Relaxed point defects in PdBi2 (Pa-3)

Each is one defect in a periodic cell, named by the atoms that it adds and removes. Nearby atoms may have rearranged, and its site needn't be the most stable one. Unless it was free, the lattice is the bulk crystal's, which may come from another functional.

One Pd vacancy (Bi32Pd15), relaxed in r2SCAN+rVV10:
47
Lattice="6.7352 -6.7352 -6.7352 6.7352 6.7352 -6.7352 6.7352 6.7352 6.7352" pbc="T T T"
Bi 12.613 0.839 -9.256
Bi 10.97 -2.491 -9.207
Bi 10.998 4.235 -9.226
Bi 9.202 0.894 -7.613
Bi 14.366 4.242 -7.622
Bi 7.687 4.36 -7.589
Pd 6.735 0 -6.735
Pd 10.113 3.347 -6.729
Pd 16.859 3.392 -6.725
Bi 5.897 2.52 -5.877
Bi 10.95 5.877 -5.897
Bi 10.977 -0.887 -5.84
Bi 12.593 2.467 -5.841
Bi 17.83 5.882 -5.783
Bi 7.589 5.783 -4.36
Bi 14.364 5.858 -4.269
Bi 7.622 -0.895 -4.242
Bi 9.226 2.472 -4.235
Pd 6.725 -3.389 -3.392
Pd 3.388 -0.006 -3.377
Pd 13.477 3.377 -3.388
Pd 10.078 6.725 -3.389
Pd 16.818 6.742 -3.358
Pd 10.127 0.01 -3.346
Pd 6.729 3.358 -3.347
Pd 13.48 10.124 -3.343
Bi 5.841 0.877 -2.467
Bi 10.98 4.263 -2.5
Bi 12.584 7.63 -2.493
Bi 12.617 0.952 -2.376
Bi 2.376 0.853 -0.952
Bi 14.309 4.215 -0.858
Bi 7.613 4.269 -0.894
Bi 9.228 7.622 -0.895
Bi 9.256 0.858 -0.839
Pd 6.735 0 0
Pd 3.346 3.343 -0.01
Pd 10.093 3.388 -0.006
Pd 6.735 6.735 0
Bi 12.518 2.376 0.853
Bi 5.84 2.493 0.887
Bi 11.004 5.841 0.877
Bi 2.478 2.478 2.478
Bi 9.207 2.5 2.491
Bi 7.593 5.897 2.52
Bi 9.235 9.226 2.472
Bi 4.257 4.257 4.257

One Bi vacancy (Bi31Pd16), relaxed in r2SCAN+rVV10:
47
Lattice="6.7352 -6.7352 -6.7352 6.7352 6.7352 -6.7352 6.7352 6.7352 6.7352" pbc="T T T"
Pd 13.426 3.391 -10.03
Bi 10.98 -2.461 -9.275
Bi 12.592 0.902 -9.209
Bi 10.931 4.245 -9.196
Bi 7.637 -2.474 -7.614
Bi 9.226 0.901 -7.623
Bi 14.337 4.281 -7.596
Pd 10.127 -3.295 -6.78
Pd 16.845 3.381 -6.801
Pd 6.746 0.018 -6.716
Pd 10.077 3.379 -6.719
Bi 11.016 -0.86 -5.869
Bi 17.76 5.843 -5.902
Bi 5.926 -4.212 -5.795
Bi 12.583 2.491 -5.835
Bi 10.997 5.856 -5.834
Bi 7.64 -0.965 -4.272
Bi 9.207 2.454 -4.241
Bi 14.371 5.848 -4.245
Bi 7.676 5.926 -4.212
Pd 10.116 -0.066 -3.361
Pd 13.486 3.342 -3.356
Pd 6.756 3.407 -3.354
Pd 16.85 6.751 -3.394
Pd 13.405 10.11 -3.354
Pd 3.382 0.021 -3.328
Pd 10.176 6.691 -3.344
Bi 5.904 0.878 -2.502
Bi 11.01 4.196 -2.49
Bi 12.61 7.602 -2.454
Bi 12.579 0.833 -2.446
Bi 9.199 7.64 -0.965
Bi 9.248 0.888 -0.896
Bi 14.304 11.025 -0.892
Bi 2.524 0.94 -0.81
Bi 7.614 4.233 -0.831
Pd 0.034 0.034 0.034
Pd 6.753 0.02 0.011
Pd 10.143 3.382 0.021
Pd 6.755 6.746 0.018
Bi 5.77 2.464 0.905
Bi 10.969 5.904 0.878
Bi 12.575 9.248 0.888
Bi 9.19 2.494 2.472
Bi 7.623 5.84 2.513
Bi 9.23 9.207 2.454
Bi 3.946 3.946 3.946
